Relaxed structures from a DFT study of one Co atom on free-standing pristine graphene

They can include metastable forms and reference structures, such as a clean host or a free molecule. Learned potentials proposed many of the starting structures, and made any amorphous part.

A slab (C72Co, net moment 3 μB), relaxed in r2SCAN+rVV10:
73
Lattice="14.7285 0 0 -7.3642 12.7552 0 0 0 14" pbc="T T F"
C 1.232 0.713 6.112
C 3.684 0.71 6.114
C 6.137 0.709 6.115
C 8.589 0.708 6.115
C 11.043 0.71 6.114
C 13.495 0.712 6.119
C -0.001 1.429 6.096
C 2.463 1.423 6.112
C 4.91 1.418 6.116
C 7.363 1.417 6.116
C 9.816 1.418 6.116
C 12.263 1.423 6.118
C -0.001 2.846 6.1
C 2.456 2.837 6.111
C 4.909 2.835 6.115
C 7.363 2.835 6.116
C 9.817 2.835 6.117
C 12.27 2.836 6.114
C -1.229 3.548 6.107
C 1.227 3.548 6.105
C 3.683 3.544 6.113
C 6.137 3.544 6.115
C 8.589 3.544 6.116
C 11.043 3.544 6.115
C -1.229 4.963 6.108
C 1.227 4.963 6.106
C 3.682 4.962 6.11
C 6.136 4.96 6.113
C 8.59 4.96 6.114
C 11.045 4.962 6.113
C -2.457 5.67 6.11
C -0.001 5.671 6.106
C 2.454 5.67 6.108
C 4.908 5.669 6.11
C 7.363 5.668 6.112
C 9.818 5.669 6.112
C -2.456 7.086 6.109
C -0.001 7.087 6.106
C 2.454 7.086 6.107
C 4.907 7.085 6.107
C 7.363 7.086 6.11
C 9.819 7.086 6.11
C -3.683 7.794 6.109
C -1.228 7.795 6.108
C 1.226 7.795 6.106
C 3.68 7.794 6.106
C 6.135 7.793 6.107
C 8.591 7.793 6.109
C -3.681 9.211 6.108
C -1.227 9.212 6.108
C 1.226 9.212 6.106
C 3.679 9.211 6.103
C 6.135 9.209 6.105
C 8.591 9.209 6.108
C -4.907 9.919 6.107
C -2.455 9.92 6.109
C -0.001 9.92 6.109
C 2.452 9.92 6.105
C 4.905 9.918 6.101
C 7.363 9.91 6.107
C -4.901 11.333 6.106
C -2.454 11.337 6.111
C -0.001 11.338 6.111
C 2.452 11.337 6.108
C 4.899 11.333 6.099
C 7.363 11.331 6.11
C -6.129 12.042 6.103
C -3.68 12.045 6.11
C -1.227 12.047 6.113
C 1.225 12.047 6.112
C 3.677 12.045 6.106
C 6.126 12.041 6.096
Co 14.721 0.003 7.904

A slab (C72Co, net moment 1 μB), relaxed in r2SCAN+rVV10:
73
Lattice="14.7285 0 0 -7.3642 12.7552 0 0 0 14" pbc="T T F"
C 3.682 0.73 5.944
C 6.136 0.728 5.94
C 8.59 0.728 5.94
C 11.044 0.729 5.944
C 2.455 1.439 5.945
C 4.908 1.437 5.941
C 7.363 1.437 5.94
C 9.817 1.437 5.941
C 12.27 1.439 5.945
C -0.001 2.855 5.945
C 2.454 2.855 5.942
C 4.908 2.854 5.94
C 7.363 2.853 5.94
C 9.818 2.854 5.941
C 12.272 2.855 5.943
C -1.229 3.563 5.944
C 1.226 3.563 5.943
C 3.681 3.563 5.941
C 6.135 3.562 5.94
C 8.59 3.562 5.941
C 11.045 3.563 5.942
C -1.229 4.98 5.943
C 1.226 4.98 5.942
C 3.68 4.979 5.942
C 6.135 4.978 5.943
C 8.591 4.978 5.944
C 11.046 4.979 5.943
C -2.456 5.688 5.943
C -0.001 5.689 5.943
C 2.453 5.688 5.943
C 4.907 5.686 5.944
C 7.363 5.688 5.947
C 9.818 5.686 5.945
C -2.455 7.105 5.945
C -0.001 7.106 5.943
C 2.452 7.105 5.945
C -1.228 7.814 5.943
C 1.225 7.814 5.943
C 3.679 7.814 5.95
C -1.228 9.231 5.943
C 1.225 9.231 5.943
C -2.454 9.941 5.945
C -0.001 9.941 5.942
C 2.451 9.941 5.945
C -2.454 11.358 5.944
C -0.001 11.357 5.941
C 2.452 11.358 5.944
C -3.683 12.067 5.947
C -1.229 12.067 5.941
C 1.226 12.067 5.941
C 3.68 12.067 5.947
C 1.228 0.732 5.951
C 13.498 0.732 5.952
C -0.001 1.439 5.95
C 4.906 7.103 5.951
C 7.363 7.101 5.956
C 9.82 7.103 5.951
C -3.682 7.814 5.95
C 6.132 7.809 5.962
C 8.593 7.809 5.963
C -3.679 9.231 5.952
C 3.677 9.231 5.951
C 6.123 9.224 5.981
C 8.603 9.224 5.982
C -4.905 9.941 5.963
C 4.902 9.941 5.963
C 7.363 9.94 6.021
C -4.907 11.36 5.957
C 4.904 11.36 5.957
C 7.363 11.372 5.982
C -6.135 12.072 5.963
C 6.132 12.072 5.963
Co 7.378 9.949 8.06

A slab (C72Co, net moment 1 μB), relaxed in r2SCAN+rVV10:
73
Lattice="14.7285 0 0 -7.3642 12.7552 0 0 0 14" pbc="T T F"
C 6.145 0.704 5.942
C 8.598 0.704 5.942
C 4.919 1.413 5.945
C 7.371 1.413 5.941
C 9.823 1.413 5.945
C 4.918 2.83 5.944
C 7.371 2.83 5.94
C 9.825 2.83 5.944
C 3.69 3.539 5.947
C 6.144 3.539 5.94
C 8.598 3.539 5.94
C 11.053 3.539 5.947
C 3.69 4.957 5.943
C 6.144 4.956 5.939
C 8.598 4.956 5.939
C 11.053 4.957 5.944
C -2.45 5.666 5.945
C 0.007 5.666 5.95
C 2.463 5.666 5.944
C 4.917 5.665 5.94
C 7.371 5.664 5.939
C 9.825 5.665 5.94
C -2.448 7.082 5.942
C 0.007 7.083 5.944
C 2.462 7.082 5.942
C 4.917 7.082 5.94
C 7.371 7.081 5.939
C 9.826 7.082 5.94
C -3.675 7.79 5.94
C -1.221 7.791 5.942
C 1.235 7.791 5.942
C 3.689 7.79 5.941
C 6.144 7.79 5.94
C 8.599 7.79 5.94
C -3.674 9.207 5.942
C -1.22 9.207 5.942
C 1.234 9.207 5.942
C 3.689 9.207 5.942
C 6.143 9.206 5.943
C 8.599 9.206 5.943
C -4.902 9.914 5.944
C -2.447 9.916 5.942
C 0.007 9.916 5.942
C 2.461 9.916 5.942
C 4.916 9.914 5.944
C 7.371 9.915 5.946
C -2.447 11.333 5.944
C 0.007 11.333 5.942
C 2.461 11.333 5.944
C -3.674 12.041 5.949
C -1.22 12.042 5.942
C 1.234 12.042 5.942
C 3.688 12.041 5.949
C 1.247 0.697 5.982
C 3.693 0.703 5.951
C 11.05 0.703 5.951
C 13.496 0.697 5.982
C 0.007 1.413 6.022
C 2.468 1.413 5.963
C 12.274 1.413 5.963
C 0.007 2.844 5.982
C 2.466 2.832 5.957
C 12.277 2.832 5.957
C -1.224 3.544 5.963
C 1.238 3.544 5.963
C -1.222 4.959 5.951
C 1.236 4.959 5.951
C -4.9 11.33 5.951
C 4.914 11.33 5.951
C 7.371 11.329 5.956
C -6.127 12.036 5.963
C 6.141 12.036 5.963
Co 0.012 1.404 8.061

A slab (C72Co, net moment 3 μB), relaxed in r2SCAN+rVV10:
73
Lattice="14.7285 0 0 -7.3642 12.7552 0 0 0 14" pbc="T T F"
Co -7.361 12.753 6.096
C 1.235 0.715 7.904
C 3.685 0.711 7.89
C 6.137 0.709 7.882
C 8.589 0.709 7.882
C 11.041 0.711 7.889
C 13.491 0.714 7.897
C -0.001 1.424 7.889
C 2.463 1.423 7.898
C 4.91 1.418 7.886
C 7.363 1.418 7.882
C 9.816 1.419 7.885
C 12.263 1.423 7.893
C -0.001 2.846 7.89
C 2.457 2.838 7.893
C 4.909 2.835 7.887
C 7.363 2.835 7.883
C 9.817 2.835 7.884
C 12.269 2.837 7.889
C -1.229 3.547 7.887
C 1.226 3.547 7.89
C 3.683 3.545 7.889
C 6.136 3.544 7.884
C 8.589 3.544 7.882
C 11.043 3.545 7.885
C -1.229 4.962 7.883
C 1.226 4.963 7.886
C 3.681 4.962 7.886
C 6.136 4.96 7.884
C 8.59 4.96 7.882
C 11.044 4.962 7.882
C -2.457 5.67 7.881
C -0.001 5.67 7.882
C 2.454 5.67 7.885
C 4.908 5.669 7.885
C 7.363 5.668 7.884
C 9.817 5.669 7.882
C -2.456 7.086 7.879
C -0.001 7.087 7.879
C 2.454 7.086 7.883
C 4.907 7.085 7.886
C 7.363 7.085 7.887
C 9.819 7.085 7.882
C -3.683 7.794 7.88
C -1.228 7.795 7.878
C 1.225 7.795 7.88
C 3.68 7.794 7.885
C 6.135 7.793 7.889
C 8.59 7.793 7.886
C -3.682 9.211 7.879
C -1.228 9.212 7.877
C 1.225 9.212 7.879
C 3.679 9.211 7.886
C 6.135 9.208 7.893
C 8.591 9.208 7.89
C -4.909 9.92 7.883
C -2.456 9.921 7.877
C -0.002 9.921 7.878
C 2.453 9.921 7.883
C 4.905 9.919 7.89
C 7.363 9.91 7.898
C -4.901 11.333 7.88
C -2.454 11.337 7.88
C -0.001 11.338 7.879
C 2.452 11.338 7.883
C 4.899 11.333 7.89
C 7.362 11.327 7.904
C -6.134 12.044 7.88
C -3.681 12.046 7.883
C -1.228 12.047 7.88
C 1.225 12.047 7.881
C 3.678 12.045 7.887
C 6.13 12.043 7.89
